Relaxed structures from a DFT study of these cases:
- an O vacancy with added S near the interface of amorphous Al2O3 on amorphous InGaZnO4
- an O vacancy near the interface of amorphous Al2O3 on amorphous InGaZnO4

They can include metastable forms and reference structures, such as a clean host or a free molecule. Learned potentials proposed many of the starting structures, and made any amorphous part.

A periodic cell (Al52Ga20In20O157SZn20, charge +2), relaxed in r2SCAN:
270
Lattice="11 0 0 0 11 0 0 0 25.6374" pbc="T T T"
O 7.544 9.483 0.248
O 0.25 9.928 0.247
Ga 8.28 3.744 0.33
In 2.553 3.966 0.527
Zn 3.54 0.566 0.726
O 5.661 7.191 0.663
Zn 6.956 0.26 0.754
Ga 5.679 5.31 1.08
O 8.941 5.338 1.074
In 3.549 7.514 1.132
In 9.386 9.103 1.06
O 5.845 3.251 1.192
In 10.919 6.154 1.164
O 1.371 7.735 1.169
O 3.827 5.385 1.377
O 9.092 2.68 1.631
O 3.089 2.216 1.703
Zn -0.001 2.921 1.685
O 3.288 9.896 1.717
O 0.395 0.985 1.76
Zn 1.418 9.665 1.845
O 0.918 4.532 2.19
O 5.793 0.323 2.421
O 8.721 10.65 2.432
O 9.618 7.552 2.537
Ga 5.748 2.161 2.594
O 6.386 5.607 2.863
Zn 8.419 5.833 2.918
Ga 10.294 0.348 3.066
O 4.281 7.742 3.123
Ga 2.835 2.082 3.495
Zn 8.841 2.941 3.52
O 0.322 9.759 3.477
In 4.222 9.938 3.578
O 7.127 2.186 3.834
O 1.05 6.76 3.781
O 4.58 2.76 3.925
Zn 4.952 4.772 3.951
Ga 1.316 4.918 3.998
Ga 10.694 7.994 3.973
In 7.328 10.975 4.133
O 9.373 4.625 4.237
O 1.54 3.051 4.288
Zn 2.878 7.156 4.335
In 6.037 7.388 4.285
O 2.912 0.506 4.461
O 10.047 1.506 4.471
O 3.185 5.217 4.619
O 5.97 9.454 4.557
O 7.927 6.982 5.005
Zn 1.474 10.166 5.01
O 2.928 8.919 5.126
O 8.728 10.098 5.444
Ga 5.815 2.549 5.474
O 6.199 4.371 5.507
Zn 0.166 2.941 5.649
O 10.659 8.197 5.774
In 8.314 5.083 5.939
O 6.637 0.995 5.951
O 0.861 4.933 5.973
O 5.02 6.917 6.106
In 9.726 0.578 6.447
In 2.813 4.17 6.486
Zn 2.901 0.996 6.576
O 4.247 2.486 6.603
In 8.661 8.308 6.583
Zn 0.31 6.603 6.728
O 0.734 10.798 6.674
In 3.903 8.428 6.92
O 9.798 2.651 7.037
O 1.612 2.479 7.077
Zn 5.702 5.485 7.296
O 4.15 10.567 7.305
O 9.415 6.387 7.373
O 1.78 7.775 7.552
In 6.381 10.913 7.662
O 7.467 4.474 7.763
O 7.037 8.905 7.788
Ga 0.79 9.353 7.815
O 8.441 0.488 8.144
O 4.093 4.615 8.107
In 8.133 2.625 8.509
Ga 4.47 2.753 8.528
O 6.131 1.926 8.633
O 10.092 9.143 8.572
In 0.305 3.002 8.692
Zn 8.573 5.567 8.98
O 4.208 8.472 9.028
O 5.984 6.224 9.188
Ga 3.883 10.399 9.196
O 1.964 9.85 9.252
O 3.412 1.322 9.381
Zn 2.327 7.799 9.529
O 10.895 1.191 9.62
O 9.522 3.885 9.596
In 6.313 8.24 9.628
O 1.912 3.817 9.746
O 5.71 10.47 9.842
Ga 9.979 7.973 10.038
In 9.304 10.974 9.986
Zn 1.561 0.483 10.113
Ga 4.715 5.299 10.129
O 0.52 7.034 10.137
O 8.351 7.094 10.205
O 4.671 3.448 10.376
Zn 6.132 1.395 10.556
O 8.092 1.616 10.619
O 3.222 6.418 10.647
Ga 2.999 2.753 10.975
In 1.318 5.38 11.072
O 9.75 9.397 11.269
O 2.118 1.285 11.723
In 9.354 2.938 11.655
O 0.237 3.658 11.825
O 3.373 9.308 11.79
O 5.444 5.915 11.895
Zn 7.532 6.289 11.876
Ga 4.265 7.506 11.896
O 5.931 8.486 11.921
O 5.207 1.181 12.215
Zn 5.044 10.292 12.232
O 2.834 3.938 12.445
O 8.207 4.543 12.425
O 10.075 1.181 12.82
Ga 9.8 8.854 13.039
Ga 0.906 1.097 13.074
O 1.129 5.625 13.242
O 8.29 7.685 13.187
Al 1.206 3.878 13.256
Zn 4.245 4.982 13.259
O 0.576 8.213 13.256
Ga 2.31 9.082 13.302
O 3.411 7.309 13.484
Ga 5.816 1.937 13.724
O 5.63 3.764 13.816
Ga 6.697 8.423 13.759
Al 7.371 4.058 13.87
O 7.683 2.281 13.982
O 1.453 10.633 13.976
O 6.239 10.175 14.059
O 1.204 2.47 14.255
Al 0.736 6.84 14.395
O 9.462 9.861 14.526
In 9.184 0.972 14.763
S 10.142 4.34 14.784
O 7.409 5.427 15.013
O 3.09 9.177 15.093
O 5.795 7.565 15.233
O 4.176 5.667 15.327
Al 3.674 7.486 15.305
O 5.208 1.385 15.408
O 10.307 7.189 15.373
O 1.972 6.66 15.617
Al 1.917 10.35 15.731
Al 6.111 10.86 15.688
Al 8.844 6.245 15.837
O 2.937 3.409 15.899
Al 5.837 5.696 15.88
Al 9.86 8.845 15.937
Al 1.257 2.453 16.064
O 0.298 4.188 16.103
Al 2.658 5.11 16.139
O 7.76 0.226 16.241
O 2.138 0.961 16.342
O 10.4 1.833 16.322
O 8.295 8.005 16.338
Al 4.493 2.707 16.445
O 0.405 9.602 16.426
O 5.68 4.036 16.742
O 5.523 9.637 16.796
Al 9.634 3.384 16.919
Al 6.626 8.151 16.942
O 8.835 5.051 17.219
O 7.957 2.722 17.316
O 3.864 7.593 17.28
O 6.538 6.324 17.441
Al 7.179 4.288 17.67
O 2.688 10.094 17.676
Al 7.834 1.043 17.817
Al 4.167 9.232 17.85
O 2.433 5.196 17.873
O 4.196 1.905 17.968
O 1.395 2.572 18.056
Al 0.909 9.524 18.149
Al 2.551 0.996 18.178
Al 2.693 6.851 18.407
O 10.184 3.398 18.64
O 1.314 7.877 18.589
O 6.401 0.464 18.658
Al 1.121 4.274 18.736
O 6.803 8.48 18.715
O 10.175 9.044 18.702
O 9.296 0.75 18.779
O 0.858 0.181 18.879
Al 10.846 1.738 18.854
O 0.036 5.663 18.913
Al 7.169 6.753 19.183
Al 9.376 4.989 19.321
Al 10.64 7.372 19.339
O 7.42 4.671 19.381
O 8.896 6.764 19.417
Al 5.046 1.454 19.512
O 4.532 9.267 19.632
Al 9.439 10.254 19.737
Al 6.35 9.912 19.824
O 3.276 0.813 19.921
O 3.426 6.695 19.996
O 1.874 4.205 20.391
O 5.911 6.346 20.37
O 5.93 2.746 20.482
O 0.457 1.878 20.551
O 7.944 10.192 20.568
Al 0.982 0.145 20.794
Al 6.111 4.577 20.826
Al 4.823 7.717 20.791
O 5.512 0.291 20.906
O 2.03 9.688 20.864
O 9.752 4.656 21.029
Al 3.734 10.39 21
Al 2.934 5.446 21.131
O 0.085 7.405 21.055
O 10.415 10.382 21.149
O 6.193 8.732 21.465
Al 1.311 2.977 21.56
O 4.358 4.536 21.678
Al 6.557 1.61 21.85
Al 1.63 8.131 21.82
Al 0.04 5.741 21.905
O 3.602 8.256 22.035
O 1.824 6.263 22.222
Al 7.554 9.591 22.186
O 8.219 2.314 22.28
O 7.147 4.834 22.328
Al 8.811 4.154 22.445
O 2.694 2.418 22.549
O 1.011 0.414 22.597
O 0.475 3.986 22.693
O 3.851 10.897 22.809
Al 10.582 10.225 22.933
O 6.954 0.083 23.043
Al 4.131 3.345 22.97
O 9.034 9.064 23.032
O 5.585 2.36 23.169
O 9.767 5.911 23.167
O 0.739 8.825 23.308
Al 2.471 0.825 23.367
O 4.99 6.435 23.598
Al 6.546 5.76 23.726
Al 4.126 7.914 23.672
Al 9.255 7.447 23.804
Al 5.329 10.829 23.803
Al 8.675 1.702 23.901
O 9.982 0.533 24.218
O 9.298 3.516 24.219
O 7.549 7.162 24.215
O 5.35 9.118 24.272
Al 0.076 3.954 24.373
O 4.046 3.474 24.731
O 2.823 8.076 24.819
O 2.139 0.544 25.028
Al 1.03 8.397 25.046
Al 5.703 2.641 25.057
O 6.673 4.606 25.104
O 7.489 1.949 25.221
O 0.987 5.176 25.23
Al 6.54 8.223 25.229
O 5.189 0.807 25.293
O 10.246 7.672 25.264
O 0.582 2.6 25.38
Al 0.426 0.768 25.532

A periodic cell (Al52Ga20In20O157SZn20, charge +2), relaxed in r2SCAN:
270
Lattice="11 0 0 0 11 0 0 0 25.6374" pbc="T T T"
O 7.58 9.481 0.241
O 0.3 9.924 0.241
Ga 8.306 3.753 0.312
In 2.594 3.965 0.475
O 5.709 7.176 0.641
Zn 6.978 0.262 0.708
Zn 3.574 0.559 0.695
Ga 5.709 5.301 1.067
O 8.967 5.335 1.099
In 3.592 7.516 1.083
In 9.424 9.109 1.055
O 5.876 3.251 1.168
In 10.946 6.163 1.191
O 1.409 7.726 1.158
O 3.854 5.382 1.344
O 3.105 2.236 1.643
O 9.1 2.671 1.611
Zn 0.003 2.916 1.636
O 3.343 9.834 1.606
O 0.427 0.99 1.746
Zn 1.467 9.658 1.847
O 0.913 4.501 2.214
O 5.82 0.318 2.373
O 8.765 10.65 2.437
Ga 5.774 2.155 2.571
O 9.622 7.575 2.563
O 6.395 5.584 2.869
Zn 8.441 5.839 2.944
Ga 10.338 0.352 3.059
O 4.292 7.723 3.094
Ga 2.827 2.078 3.43
Zn 8.825 2.93 3.488
O 0.365 9.772 3.491
In 4.266 9.918 3.487
O 7.133 2.151 3.831
O 1.008 6.766 3.761
O 4.576 2.75 3.883
Zn 4.942 4.756 3.933
Ga 1.314 4.92 3.984
Ga 10.701 8.042 4.001
In 7.338 10.96 4.106
O 2.926 0.427 4.172
O 9.334 4.582 4.28
Zn 2.838 7.181 4.251
In 6.024 7.356 4.279
O 1.644 3.052 4.403
O 10.088 1.518 4.47
O 5.997 9.422 4.501
O 3.177 5.253 4.581
O 7.911 6.937 5.016
Zn 1.584 10.285 4.981
O 2.923 8.906 5.098
O 8.73 10.093 5.441
Ga 5.693 2.485 5.473
O 6.116 4.302 5.542
Zn 0.073 3.01 5.626
O 10.632 8.203 5.823
O 6.544 0.948 5.924
O 0.807 4.933 5.911
In 8.231 5.026 5.962
O 5.043 6.888 6.123
In 9.714 0.595 6.427
In 2.76 4.097 6.367
O 4.108 2.389 6.588
In 8.609 8.283 6.576
Zn 0.227 6.55 6.721
O 0.783 10.824 6.68
In 3.853 8.366 6.88
O 9.683 2.677 7.021
Zn 2.675 0.984 7.058
O 1.47 2.581 7.201
Zn 5.596 5.424 7.326
O 4.078 10.487 7.307
O 9.353 6.337 7.406
O 1.722 7.709 7.529
In 6.283 10.868 7.628
Ga 0.728 9.286 7.725
O 7.382 4.441 7.799
O 6.99 8.877 7.783
O 8.364 0.464 8.077
O 3.938 4.561 8.077
In 8.015 2.569 8.494
Ga 4.356 2.737 8.515
O 10.043 9.12 8.543
O 6.004 1.9 8.65
In 0.14 3.05 8.734
Zn 8.472 5.517 9.026
O 4.141 8.377 9.002
O 3.232 1.249 9.187
O 5.886 6.149 9.234
O 1.879 9.788 9.234
Ga 3.801 10.284 9.196
Zn 2.247 7.736 9.473
O 10.821 1.166 9.568
In 6.24 8.187 9.601
O 9.385 3.798 9.689
O 5.615 10.403 9.812
In 9.26 10.901 9.897
Ga 9.899 7.957 10.023
Zn 1.485 0.455 10.067
O 1.442 3.852 10.174
Ga 4.632 5.279 10.225
O 0.429 7.014 10.171
O 8.26 7.104 10.178
O 4.421 3.429 10.372
Zn 6.023 1.276 10.538
O 7.971 1.443 10.558
O 3.13 6.438 10.673
Ga 2.803 2.84 11.06
O 9.701 9.373 11.253
In 1.295 5.593 11.351
O 2.002 1.317 11.677
In 9.05 2.807 11.674
O 3.361 9.314 11.787
Zn 7.425 6.32 11.858
Ga 4.21 7.51 11.935
O 5.915 8.428 11.935
O 7.724 4.434 12.024
O 5.281 5.893 11.953
O 5.091 1.151 12.189
Zn 5.035 10.254 12.297
O 2.673 4.003 12.528
O 10.54 3.972 12.672
O 10.066 1.179 12.753
Ga 9.785 8.87 13.036
Ga 0.87 1.079 13.096
O 8.283 7.665 13.216
O 0.56 8.204 13.259
Ga 2.303 9.084 13.316
Zn 4.186 4.965 13.397
Al 1.187 3.932 13.52
O 1.124 5.659 13.473
O 3.305 7.327 13.501
Ga 5.781 1.924 13.663
O 7.654 2.242 13.725
Al 7.341 4.099 13.716
O 5.585 3.73 13.829
Ga 6.677 8.405 13.789
O 6.253 10.174 14.038
O 1.468 10.637 13.971
S 9.703 4.384 14.165
O 1.199 2.43 14.287
Al 0.73 6.95 14.546
O 9.507 9.935 14.489
In 9.183 1.066 14.735
O 7.246 5.557 14.799
O 3.104 9.199 15.096
O 5.691 7.603 15.221
O 4.09 5.669 15.344
Al 3.65 7.493 15.348
O 5.272 1.388 15.379
O 10.238 7.256 15.385
Al 8.666 6.428 15.605
Al 1.944 10.373 15.736
Al 6.167 10.882 15.67
O 3.046 3.397 15.848
O 1.957 6.751 15.758
Al 5.773 5.686 15.85
Al 9.828 8.941 15.94
Al 1.375 2.481 16.112
O 7.823 0.253 16.198
O 10.498 1.924 16.209
Al 2.474 5.056 16.199
O 8.185 8.151 16.175
O 2.216 0.965 16.343
Al 4.577 2.72 16.419
O 0.734 4.221 16.421
O 0.421 9.628 16.411
O 5.779 4.038 16.683
Al 9.924 3.543 16.757
O 8.902 5.056 16.752
O 5.543 9.7 16.793
Al 6.562 8.173 16.911
O 8.13 2.742 17.173
O 6.633 6.338 17.331
O 3.961 7.634 17.296
Al 7.347 4.279 17.495
O 2.707 10.099 17.677
Al 7.928 1.108 17.767
O 4.278 1.906 17.942
O 2.628 5.205 17.942
Al 4.202 9.281 17.854
O 1.492 2.496 18.141
Al 0.947 9.528 18.137
Al 2.619 0.999 18.191
Al 2.781 6.875 18.404
O 6.504 0.498 18.624
O 10.243 3.441 18.56
Al 1.176 4.292 18.563
O 1.379 7.888 18.583
O 10.2 9.035 18.649
O 9.366 0.772 18.745
O 6.839 8.464 18.673
O 0.879 0.161 18.903
Al 10.903 1.769 18.863
O 0.085 5.672 18.861
Al 7.239 6.723 19.091
O 7.561 4.675 19.22
O 8.963 6.744 19.346
Al 10.702 7.366 19.297
Al 9.47 4.97 19.364
Al 5.131 1.458 19.477
O 4.602 9.289 19.618
Al 9.504 10.268 19.697
Al 6.421 9.919 19.78
O 3.364 0.801 19.9
O 3.497 6.738 20.004
O 1.87 4.242 20.338
O 5.987 6.318 20.29
O 6.02 2.761 20.442
O 8.009 10.182 20.529
O 0.459 1.875 20.576
Al 1.007 0.139 20.792
Al 6.157 4.573 20.777
Al 4.907 7.709 20.768
O 5.6 0.301 20.878
O 2.074 9.694 20.853
O 9.819 4.637 21.044
O 0.138 7.391 21.023
Al 3.787 10.374 20.988
Al 2.97 5.444 21.071
O 10.452 10.355 21.136
O 6.271 8.711 21.438
Al 1.349 3.013 21.509
O 4.401 4.529 21.618
Al 6.617 1.613 21.82
Al 1.684 8.134 21.792
Al 0.117 5.744 21.901
O 3.681 8.307 22.005
O 1.901 6.28 22.201
Al 7.617 9.592 22.151
O 8.274 2.315 22.266
O 7.197 4.84 22.285
Al 8.852 4.148 22.442
O 2.731 2.417 22.495
O 1.048 0.385 22.594
O 0.559 4.009 22.695
O 3.906 10.917 22.784
Al 4.171 3.341 22.915
Al 10.624 10.207 22.919
O 7.014 0.08 23.025
O 9.077 9.058 23.023
O 5.634 2.369 23.128
O 9.832 5.914 23.161
Al 2.512 0.834 23.334
O 0.769 8.8 23.293
O 5.04 6.441 23.543
Al 4.17 7.918 23.637
Al 6.589 5.76 23.691
Al 9.303 7.445 23.796
Al 5.38 10.828 23.774
Al 8.714 1.69 23.884
O 10.02 0.524 24.21
O 9.336 3.523 24.206
O 7.596 7.152 24.2
O 5.391 9.117 24.26
Al 0.111 3.968 24.359
O 4.087 3.482 24.679
O 2.855 8.047 24.777
O 2.178 0.561 24.998
Al 5.739 2.649 25.018
Al 1.067 8.384 25.033
O 6.71 4.601 25.073
O 7.523 1.953 25.195
Al 6.585 8.218 25.209
O 5.225 0.816 25.257
O 1.007 5.177 25.253
O 10.276 7.67 25.271
O 0.606 2.601 25.358
Al 0.467 0.762 25.508

A periodic cell (Al52Ga20In20O157SZn20, charge +3, net moment 1 μB), relaxed in r2SCAN:
270
Lattice="11 0 0 0 11 0 0 0 25.6374" pbc="T T T"
Ga 8.257 3.724 0.071
O 7.587 9.452 0.226
O 0.311 9.969 0.233
In 2.583 3.995 0.461
O 5.729 7.162 0.622
Zn 3.496 0.603 0.722
Zn 6.841 0.126 0.786
O 9.009 5.242 1.106
Ga 5.696 5.29 1.077
In 3.624 7.547 1.08
In 9.438 9.154 1.079
O 5.817 3.225 1.158
O 1.452 7.779 1.162
O 3.849 5.406 1.328
In 0.035 6.208 1.26
Zn 0.052 2.977 1.575
O 9.085 3.051 1.616
O 3.359 9.866 1.608
O 0.249 1.058 1.679
O 3.016 2.269 1.653
Zn 1.483 9.699 1.831
O 0.914 4.531 2.247
O 5.787 0.328 2.424
O 8.746 10.672 2.441
Ga 5.826 2.171 2.591
O 9.647 7.553 2.55
O 6.419 5.583 2.85
Zn 8.439 5.875 2.987
Ga 10.334 0.35 3.085
O 4.327 7.745 3.085
Ga 2.863 2.113 3.459
O 0.374 9.787 3.465
In 4.268 9.938 3.509
Zn 8.892 2.954 3.573
O 1.056 6.776 3.726
O 7.221 2.131 3.779
O 4.623 2.756 3.895
Zn 4.978 4.776 3.966
Ga 1.344 4.932 4.023
Ga 10.735 8.034 3.989
O 2.915 0.446 4.169
In 7.357 10.974 4.151
O 9.392 4.641 4.261
Zn 2.886 7.185 4.264
In 6.051 7.387 4.282
O 1.658 3.077 4.396
O 10.109 1.538 4.468
O 6.01 9.447 4.522
O 3.213 5.262 4.614
O 7.948 6.967 4.984
Zn 1.59 10.275 4.991
O 2.955 8.92 5.092
Ga 5.721 2.52 5.515
O 6.193 4.318 5.51
O 8.778 10.13 5.456
Zn 0.163 2.982 5.663
O 10.673 8.213 5.79
O 6.599 0.994 5.934
O 0.859 4.962 5.951
In 8.306 5.066 5.957
O 5.072 6.907 6.11
In 9.767 0.606 6.477
In 2.801 4.15 6.452
O 4.161 2.438 6.612
In 8.666 8.317 6.579
Zn 0.293 6.6 6.745
O 0.819 10.83 6.684
In 3.903 8.397 6.888
O 9.748 2.682 7.022
Zn 2.752 0.998 7.052
O 1.525 2.556 7.154
Zn 5.691 5.474 7.31
O 4.148 10.51 7.298
O 9.399 6.386 7.377
O 1.788 7.752 7.528
In 6.356 10.903 7.649
O 7.442 4.474 7.768
O 7.037 8.902 7.777
Ga 0.794 9.326 7.776
O 8.42 0.494 8.133
O 4.077 4.599 8.099
In 8.097 2.622 8.506
Ga 4.439 2.754 8.544
O 10.09 9.15 8.53
O 6.094 1.921 8.64
In 0.243 3.061 8.75
Zn 8.528 5.577 8.988
O 4.211 8.412 9.013
O 3.324 1.252 9.182
O 5.98 6.186 9.213
O 1.952 9.815 9.245
Ga 3.881 10.317 9.197
Zn 2.317 7.762 9.5
O 10.893 1.18 9.564
O 9.465 3.893 9.618
In 6.314 8.214 9.615
O 1.874 3.869 9.775
O 5.692 10.447 9.837
Ga 9.96 7.99 10.006
In 9.297 10.985 9.975
Zn 1.563 0.483 10.073
Ga 4.682 5.284 10.137
O 0.488 7.033 10.095
O 8.329 7.117 10.194
O 4.585 3.415 10.39
Zn 6.122 1.357 10.556
O 8.075 1.61 10.613
O 3.194 6.409 10.653
Ga 2.905 2.847 11.037
In 1.265 5.421 11.102
O 9.741 9.403 11.246
O 2.123 1.302 11.681
In 9.311 2.93 11.682
O 0.206 3.637 11.822
O 3.379 9.303 11.777
O 5.417 5.89 11.896
Zn 7.513 6.295 11.869
Ga 4.254 7.493 11.889
O 5.929 8.456 11.92
O 5.21 1.158 12.214
Zn 5.051 10.269 12.244
O 8.182 4.551 12.423
O 2.77 3.989 12.509
O 10.074 1.168 12.808
Ga 0.91 1.109 13.049
Ga 9.789 8.865 13.02
O 1.017 5.652 13.221
O 8.292 7.682 13.178
Al 1.114 3.903 13.287
Zn 4.23 4.986 13.283
O 0.568 8.24 13.253
Ga 2.309 9.087 13.284
O 3.389 7.296 13.473
Ga 5.814 1.925 13.718
O 5.612 3.749 13.816
Ga 6.696 8.405 13.759
Al 7.348 4.057 13.866
O 7.685 2.281 13.961
O 1.47 10.648 13.951
O 6.234 10.156 14.054
O 1.183 2.466 14.252
Al 0.723 6.87 14.393
O 9.452 9.861 14.516
In 9.184 0.97 14.761
S 10.129 4.323 14.804
O 7.398 5.417 15.015
O 3.077 9.166 15.082
O 5.785 7.552 15.231
O 4.17 5.655 15.325
Al 3.664 7.476 15.294
O 5.209 1.373 15.403
O 10.296 7.184 15.375
O 1.964 6.642 15.599
Al 1.902 10.341 15.71
Al 6.107 10.847 15.679
Al 8.836 6.234 15.835
O 2.928 3.391 15.9
Al 5.827 5.684 15.886
Al 9.845 8.841 15.926
Al 1.248 2.436 16.063
O 0.292 4.175 16.117
Al 2.649 5.094 16.128
O 7.754 0.213 16.236
O 2.124 0.942 16.339
O 10.394 1.819 16.333
O 8.284 7.997 16.327
Al 4.486 2.691 16.441
O 0.396 9.59 16.415
O 5.671 4.023 16.75
O 5.523 9.628 16.794
Al 9.626 3.367 16.937
Al 6.619 8.141 16.934
O 8.831 5.036 17.214
O 7.948 2.701 17.314
O 3.863 7.584 17.264
O 6.538 6.311 17.444
Al 7.181 4.269 17.664
O 2.678 10.071 17.674
Al 7.828 1.022 17.813
Al 4.163 9.222 17.838
O 2.428 5.186 17.861
O 4.178 1.87 17.956
O 1.383 2.552 18.057
Al 0.905 9.498 18.139
Al 2.538 0.961 18.17
Al 2.702 6.837 18.394
O 1.309 7.844 18.576
O 6.398 0.439 18.669
O 10.158 3.374 18.667
Al 1.141 4.252 18.733
O 6.826 8.469 18.708
O 10.176 9.014 18.699
O 9.289 0.728 18.777
O 0.851 0.16 18.875
Al 10.84 1.719 18.854
O 0.042 5.617 18.977
Al 7.187 6.745 19.166
Al 10.647 7.344 19.344
O 7.429 4.629 19.383
Al 9.377 4.955 19.375
O 8.905 6.732 19.428
Al 5.016 1.402 19.489
O 4.553 9.245 19.619
Al 9.444 10.231 19.725
Al 6.366 9.886 19.818
O 3.292 0.743 19.917
O 3.467 6.676 19.968
O 5.892 2.723 20.434
O 1.928 4.171 20.362
O 5.939 6.328 20.357
O 0.462 1.862 20.554
O 7.955 10.172 20.573
Al 0.98 0.126 20.787
Al 6.101 4.56 20.782
Al 4.85 7.693 20.764
O 2.003 9.65 20.845
O 5.534 0.255 20.935
Al 3.716 10.297 21.017
O 9.706 4.651 21.118
Al 2.968 5.423 21.097
O 0.086 7.381 21.057
O 10.415 10.363 21.141
Al 1.348 2.962 21.541
O 6.221 8.699 21.456
O 4.384 4.511 21.658
Al 6.499 1.597 21.75
Al 1.627 8.107 21.807
Al 0.097 5.723 21.919
O 3.646 8.315 21.988
O 8.179 2.154 22.218
O 1.897 6.282 22.178
Al 7.599 9.509 22.169
O 7.133 4.735 22.296
Al 8.717 3.897 22.365
O 2.736 2.366 22.487
O 1.021 0.37 22.595
O 0.59 4.015 22.667
O 3.853 10.86 22.825
Al 4.152 3.299 22.924
Al 10.606 10.177 22.913
O 9.072 9.008 23.017
O 7.062 0.028 23.124
O 5.584 2.261 23.144
O 0.749 8.79 23.313
Al 2.477 0.816 23.351
O 10.128 5.979 23.361
O 5.054 6.464 23.512
Al 4.168 7.927 23.622
Al 6.583 5.737 23.666
Al 8.401 1.256 23.78
Al 9.37 7.438 23.849
Al 5.341 10.813 23.792
O 9.239 3.666 24.094
O 9.921 0.434 24.168
O 7.64 7.095 24.184
O 5.419 9.099 24.237
Al 10.997 4.162 24.295
O 4.07 3.453 24.678
O 2.868 8.081 24.771
O 2.111 0.665 25.017
Al 5.68 2.592 25.052
O 6.662 4.604 25.07
Al 1.078 8.414 25.053
O 7.502 1.923 25.185
Al 6.61 8.176 25.176
O 5.191 0.772 25.292
O 0.416 2.675 25.273
O 1.031 5.207 25.29
O 10.266 7.704 25.365
Al 0.368 0.832 25.455
